Relaxed structures: amorphous In51Sn35Ga14 oxide

A learned potential made each cell by melting and quenching, and DFT then relaxed it at 0 K.

A cell of the glass, with its volume free (Ga5In19O62Sn13), relaxed in r2SCAN+rVV10:
99
Lattice="10.8745 0 0 0 10.8745 0 0 0 10.8745" pbc="T T T"
In 1.598 4.509 0.038
O 7.321 6.81 0.05
In 1.4 0.027 0.07
In 10.23 2.389 0.412
O 5.739 3.133 0.409
Sn 4.45 1.48 0.5
In 8.052 10.86 0.672
In 4.738 9.334 1.129
O 10.167 0.415 1.222
O 0.586 6.225 1.154
O 8.874 3.926 1.331
O 3.072 4.756 1.485
O 0.73 3.395 1.627
In 2.999 6.746 1.685
O 5.277 6.269 1.911
Ga 6.966 7.124 1.858
O 2.852 8.762 1.882
Sn 4.955 4.234 1.988
O 6.756 9.008 1.965
O 4.764 0.213 2.128
O 1.807 0.419 2.061
O 3.745 2.446 2.216
O 7.564 0.862 2.446
In 10.183 5.188 2.584
O 8.511 6.676 2.735
In 8.156 2.759 3.061
Ga 3.302 0.8 3.161
O 6.364 3.69 3.246
In 10.864 0.599 3.267
In 2.096 3.542 3.276
O 0.279 9.236 3.493
In 7.427 10.154 3.777
O 10.015 2.393 3.903
O 0.925 5.119 3.894
O 3.016 7.032 3.893
Sn 2.171 8.811 3.902
O 4.021 4.306 3.963
O 8.843 4.61 4.183
O 1.979 1.705 4.35
O 3.251 10.323 4.545
Ga 8.111 6.307 4.619
O 9.335 10.714 4.601
O 6.265 6.733 4.798
Ga 5.518 3.256 4.87
O 8.095 8.4 4.928
In 4.345 6.005 5.197
O 4.573 1.697 5.306
Sn 10.029 8.954 5.273
O 7.151 2.281 5.41
O 6.157 10.219 5.387
O 9.898 6.872 5.582
In 0.991 6.018 5.725
O 1.238 8.303 5.716
In 9.125 3.253 5.828
Sn 2.827 0.905 6.095
O 5.225 4.343 6.333
In 6.399 8.334 6.31
Sn 6.032 0.918 6.629
O 8.009 5.072 6.564
O 2.789 5.717 6.589
O 10.727 4.53 6.883
O 1.291 10.857 6.877
O 2.339 2.54 7.24
O 5.006 6.949 7.183
O 9.996 2.001 7.269
O 9.982 9.36 7.312
O 4.234 0.201 7.44
In 9.534 6.228 7.596
Sn 6.321 5.323 7.687
Sn 1.177 9.082 7.703
O 7.522 1.055 7.951
O 7.498 7.097 7.973
O 0.927 7.081 8.092
O 6.21 9.48 8.094
O 5.39 2.441 8.168
Sn 0.518 3.076 8.205
O 3.119 8.634 8.188
In 9.456 0.296 8.441
Sn 3.184 6.583 8.375
Sn 3.674 3.36 8.517
O 1.981 4.469 8.864
O 4.612 5.118 8.932
Ga 4.447 9.809 8.865
O 7.388 4.212 9.111
Sn 6.863 2.276 9.521
Sn 7.131 8.307 9.535
O 0.417 1.377 9.57
O 9.586 6.682 9.593
O 0.709 9.38 9.73
O 10.488 3.996 9.873
O 8.542 9.646 9.954
O 8.594 1.64 10.246
O 5.207 8.507 10.201
O 3.127 2.551 10.278
O 2.567 6.686 10.342
In 0.51 7.394 10.281
O 6.094 0.616 10.496
In 8.603 5.142 10.535
O 3.53 10.644 10.455

A cell of the glass, with its volume free (Ga5In19O62Sn13), relaxed in r2SCAN+rVV10:
99
Lattice="10.8706 0 0 0 10.8706 0 0 0 10.8706" pbc="T T T"
O 3.792 2.446 0.132
O 7.704 6.164 0.2
O 3.685 5.746 0.315
O 9.979 8.071 0.507
O 8.784 0.077 0.614
O 9.074 3.742 0.61
O 0.922 5.282 0.754
In 5.713 5.6 0.818
O 2.662 0.136 0.886
Ga 0.605 9.001 0.907
O 7.165 8.66 0.965
O 0.675 2.185 1.19
O 5.125 10.638 1.379
O 6.954 1.63 1.543
Sn 3.524 9.305 1.699
In 8.583 7.184 1.84
O 1.882 8.039 1.806
Sn 10.755 4.06 1.903
In 4.885 2.008 1.972
In 2.632 6.094 2.019
Sn 7.051 10.388 1.973
In 9.966 0.899 2.246
O 5.768 3.939 2.227
In 7.854 3.458 2.33
O 4.494 7.749 2.368
O 0.34 10.105 2.382
In 2.065 1.21 2.541
O 9.544 5.485 2.767
O 6.672 6.257 2.813
O 3.197 2.825 3.038
O 9.705 2.786 3.062
O 8.39 0.112 3.349
O 1.271 4.894 3.373
O 2.892 10.219 3.497
O 9.382 8.081 3.639
O 3.969 5.585 3.688
O 6.671 9.22 3.75
O 5.295 1.079 3.991
Ga 5.781 4.74 3.975
Sn 5.611 7.534 4.017
O 0.717 1.034 4.051
In 10.717 6.472 4.252
Sn 0.96 9.766 4.343
O 7.303 3.508 4.382
Sn 2.865 4.102 4.589
O 1.354 7.841 4.765
Sn 8.503 9.544 4.767
In 4.062 10.525 5.24
O 4.402 8.446 5.327
O 4.828 3.725 5.382
O 6.245 6.006 5.371
O 10.25 10.123 5.488
Sn 6.183 1.966 5.567
In 0.794 1.519 6.028
In 8.534 4.311 5.966
O 2.144 5.41 5.988
O 9.704 5.975 5.973
O 7.822 0.69 6.114
O 2.357 2.8 6.069
O 2.023 10.43 6.102
O 9.929 2.795 6.291
In 2.856 7.354 6.255
O 7.787 8.604 6.36
O 5.255 0.47 6.689
O 6.915 3.245 6.952
Sn 5.715 5.027 7.148
Sn 9.092 1.494 7.545
O 4.314 6.396 7.513
In 6.803 10.043 7.54
In 9.185 7.212 7.582
In 2.459 4.213 7.703
O 0.117 0.787 7.866
O 7.58 5.506 7.903
O 2.758 8.481 8.032
O 10.623 8.701 8.103
O 4.446 3.821 8.242
Sn 1.339 9.932 8.18
O 8.301 0.126 8.779
O 2.701 0.483 8.837
O 2.018 5.996 8.884
O 8.742 2.792 9.045
O 8.123 8.231 9.016
O 9.954 5.618 9.085
O 5.713 9.326 9.106
O 1.241 3.404 9.214
Sn 3.637 7.089 9.43
O 5.814 1.253 9.524
Ga 5.02 2.914 9.71
Sn 8.283 4.715 9.756
Ga 0.694 5.133 9.819
O 5.562 6.675 9.808
In 9.489 9.524 9.855
In 4.356 10.649 9.915
Ga 6.707 8.044 10.113
O 0.634 10.142 10.24
In 1.793 1.68 10.298
In 7.701 1.58 10.39
O 6.48 3.86 10.377
O 3.552 8.756 10.607

A cell of the glass, with its volume free (Ga6In18O62Sn13), relaxed in r2SCAN+rVV10:
99
Lattice="10.8242 0 0 0 10.8242 0 0 0 10.8242" pbc="T T T"
O 10.566 7.654 0.137
O 10.709 10.689 0.206
O 5.873 1.279 0.277
Sn 7.569 5.499 0.412
Ga 4.91 7.757 0.499
In 4.105 2.403 0.749
O 0.795 4.656 0.664
In 2.713 5.513 0.655
O 2.103 1.441 1.104
Sn 0.806 9.002 1.051
In 7.849 1.316 1.156
Ga 7.825 8.969 1.245
O 8.268 7.199 1.338
O 6.006 8.781 1.565
O 8.92 4.648 1.654
In 0.942 2.956 1.948
In 10.471 6.089 1.894
O 4.076 6.651 1.955
O 1.461 7.265 2.007
O 9.815 1.878 2.17
O 3.233 4.046 2.17
O 6.407 5.301 2.265
O 8.85 9.861 2.589
O 4.317 1.576 2.69
O 7.137 2.5 2.673
O 3.569 9.303 2.773
O 0.939 9.989 2.771
In 2.72 0.412 3.203
Sn 4.666 5.042 3.207
O 0.193 4.374 3.299
Ga 5.325 9.116 3.319
In 8.846 3.455 3.437
In 7.739 6.549 3.357
Sn 10.319 0.387 3.46
O 9.73 7.217 3.508
O 6.306 10.664 3.466
Ga 5.844 1.689 3.705
In 2.598 7.747 3.704
O 1.135 1.803 3.791
O 6.776 8.157 4.096
Ga 7.809 9.85 4.255
O 8.586 0.791 4.481
O 5.228 3.585 4.499
O 8.097 5.012 4.704
O 3.94 6.311 4.678
In 0.92 3.569 5.082
O 2.796 10.72 5.21
O 1.391 7.901 5.441
O 4.73 8.932 5.361
O 10.786 10.657 5.41
O 5.904 1.233 5.544
O 9.737 2.984 5.467
In 10.096 7.578 5.454
O 10.789 5.523 5.846
O 8.594 9.108 5.82
Ga 4.742 7.252 6.141
Sn 4.462 10.742 6.336
In 9.44 1.09 6.356
Sn 5.396 2.984 6.464
Sn 8.97 4.734 6.498
In 1.391 9.843 6.603
O 2.015 4.025 6.701
O 3.762 1.818 6.873
O 7.215 3.726 7.004
In 1.695 6.094 6.973
O 9.029 6.731 7.247
O 6.13 6.853 7.279
In 7.403 8.478 7.428
O 4.469 4.428 7.492
O 3.444 7.11 7.485
O 5.903 10.067 7.718
O 3.103 10.049 7.789
O 8.324 0.817 7.995
O 9.472 3.526 8.068
O 0.998 8.226 8.136
O 0.327 0.211 8.373
O 5.883 1.947 8.429
In 3.003 3.084 8.387
Sn 7.684 2.739 8.794
O 0.78 5.733 8.828
O 8.958 8.85 8.829
In 5.277 5.504 8.981
Sn 10.174 7.195 9.023
Sn 2.982 8.457 8.988
Sn 5.356 0.218 9.467
O 1.245 2.609 9.466
Sn 9.394 10.754 9.471
O 3.543 1.204 9.688
In 10.618 4.088 9.697
O 9.114 5.661 9.892
Sn 1.577 0.697 10.031
O 6.777 4.138 9.965
O 4.716 9.17 9.967
O 3.792 4.096 10.217
O 3.476 6.944 10.202
O 8.913 1.997 10.265
O 6.173 6.709 10.382
O 2.166 9.572 10.53
O 7.871 10.324 10.799

A cell of the glass, with its volume free (Ga5In19O62Sn13), relaxed in r2SCAN+rVV10:
99
Lattice="10.8398 0 0 0 10.8398 0 0 0 10.8398" pbc="T T T"
O 8.643 0.606 0.12
O 5.404 1.258 0.191
In 5.224 7.727 0.221
O 0.595 1.386 0.265
O 10.748 9.172 0.26
O 1.188 6.592 0.529
O 2.786 9.818 0.611
In 8.678 2.635 0.733
In 4.161 2.871 0.689
O 2.208 4.094 0.651
O 10.396 4.038 0.884
In 6.797 10.703 0.854
O 8.983 6.952 1.028
O 6.134 6.123 1.295
Sn 10.272 10.81 1.301
Ga 0.946 2.856 1.428
Ga 2.867 5.729 1.542
O 3.58 7.402 1.488
O 7.07 3.734 1.567
O 6.536 8.766 1.582
In 10.636 6.052 2.085
O 3.452 1.909 2.314
O 4.269 4.566 2.272
O 9.625 1.683 2.362
O 8.927 9.835 2.443
In 2.733 9.085 2.524
Sn 8.023 7.955 2.563
O 6.791 0.763 2.752
O 0.844 10.3 2.855
Sn 6.186 4.87 3.054
O 1.066 2.685 3.245
O 1.945 5.587 3.151
O 4.399 9.803 3.324
In 4.885 0.998 3.51
O 9.803 7.527 3.571
O 10.192 4.879 3.673
O 7.29 6.427 3.674
In 3.026 3.574 3.762
Ga 8.079 10.839 3.869
In 9.629 2.958 3.998
O 1.649 8.146 4.022
Ga 10.798 8.989 4.234
O 5.404 3.426 4.337
In 1.256 0.885 4.449
O 7.505 9.09 4.476
O 4.518 6.912 4.551
O 7.867 4.107 4.657
O 3.161 1.771 4.827
Sn 2.6 6.593 4.868
In 5.394 8.838 4.89
O 10.008 10.704 4.85
O 8.119 1.576 4.955
In 9.011 5.894 4.996
O 5.359 0.15 5.436
O 2.337 4.646 5.566
O 0.023 2.296 5.699
Sn 6.751 3.002 5.937
O 10.536 8.403 6.032
O 2.178 10.517 5.988
Sn 3.81 0.874 6.508
O 8.028 6.769 6.547
Sn 9.402 0.993 6.56
O 10.15 4.832 6.62
In 8.583 8.725 6.558
O 2.374 7.488 6.667
Sn 1.018 3.786 6.832
O 7.856 10.619 6.921
O 5.096 2.502 6.992
O 5.771 8.308 6.956
O 8.336 2.498 7.324
In 1.154 9.234 7.295
O 2.312 2.263 7.41
O 7.012 4.569 7.393
O 4.474 5.575 7.521
Sn 6.276 6.45 7.513
O 10.712 0.307 7.896
O 4.588 0.01 8.095
Ga 3.013 6.565 8.098
Sn 8.923 4.237 8.164
In 6.432 9.878 8.254
In 3.954 3.6 8.353
O 2.063 4.926 8.402
O 0.066 3.153 8.691
O 8.198 8.676 8.676
O 0.584 7.862 8.855
O 2.017 10.29 9.05
Sn 1.183 1.355 9.073
O 9.693 5.698 9.309
O 6.498 6.567 9.519
O 3.387 7.556 9.594
O 3.005 2.048 9.818
O 7.972 3.645 9.876
In 9.479 7.738 9.925
In 0.674 4.923 10.036
In 3.947 0.077 10.065
O 4.902 4.195 10.118
O 5.652 9.562 10.149
Sn 1.722 8.51 10.366
Sn 6.674 4.914 10.685
